Relaxed surfaces of NTi2Al2 (P-3m1)

Miller indices refer to the conventional cell with roughly a = 2.9 Å, c = 9.1 Å. A slab's termination, or an adsorbate's site, needn't be the most stable one. Unless it was free, the lattice is the bulk crystal's, which may come from another functional.

A (0001) slab (2 Al, 1 N and 2 Ti atoms), relaxed in r2SCAN:
5
Lattice="2.956 0 0 -1.478 2.56 0 0 0 21.4912" pbc="T T F"
Al 0 1.707 7.341
Ti 1.478 0.853 9.563
N 0 0 10.746
Ti 0 1.707 11.928
Al 1.478 0.853 14.151

A (0001) slab with H added as an adsorbate (6 Al, 1 H, 3 N and 6 Ti atoms), relaxed in r2SCAN with the first 9 atoms held:
16
Lattice="0 5.12 0 -4.434 2.56 0 0 0 21.4912" pbc="T T F"
Al -2.956 1.707 6.091
Al 0 1.707 6.091
Al -1.478 4.267 6.091
Ti -1.478 0.853 8.313
Ti -2.956 3.413 8.313
Ti 0 3.413 8.313
N 0 0 9.496
N -1.478 2.56 9.496
N -2.956 5.12 9.496
Ti -2.956 1.714 10.673
Ti -4.428 4.263 10.673
Ti -1.484 4.263 10.673
Al -1.478 0.853 12.813
Al 0 3.413 12.813
Al -2.956 3.413 12.987
H -2.956 3.413 14.585

A (0001) slab with H added as an adsorbate (6 Al, 1 H, 3 N and 6 Ti atoms), relaxed in r2SCAN with the first 9 atoms held:
16
Lattice="0 5.12 0 -4.434 2.56 0 0 0 21.4912" pbc="T T F"
Al -2.956 1.707 6.091
Al 0 1.707 6.091
Al -1.478 4.267 6.091
Ti -1.478 0.853 8.313
Ti -2.956 3.413 8.313
Ti 0 3.413 8.313
N 0 0 9.496
N -1.478 2.56 9.496
N -2.956 5.12 9.496
Ti -2.965 1.712 10.666
Ti 0 1.699 10.671
Ti -1.472 4.271 10.671
Al -1.428 0.824 12.891
Al -2.997 3.383 12.901
Al -4.428 6.024 12.901
H -4.416 2.549 13.954

A (0001) slab with N added as an adsorbate (6 Al, 4 N and 6 Ti atoms), relaxed in r2SCAN with the first 9 atoms held:
16
Lattice="0 5.12 0 -4.434 2.56 0 0 0 21.4912" pbc="T T F"
Al -2.956 1.707 6.091
Al 0 1.707 6.091
Al -1.478 4.267 6.091
Ti -1.478 0.853 8.313
Ti -2.956 3.413 8.313
Ti 0 3.413 8.313
N 0 0 9.496
N -1.478 2.56 9.496
N -2.956 5.12 9.496
Ti -2.956 1.707 10.712
Ti 0 1.707 10.673
Ti -1.478 4.267 10.673
Al -1.43 0.826 12.842
Al -0.049 3.386 12.841
Al -2.957 3.47 12.841
N -2.957 1.707 13.336
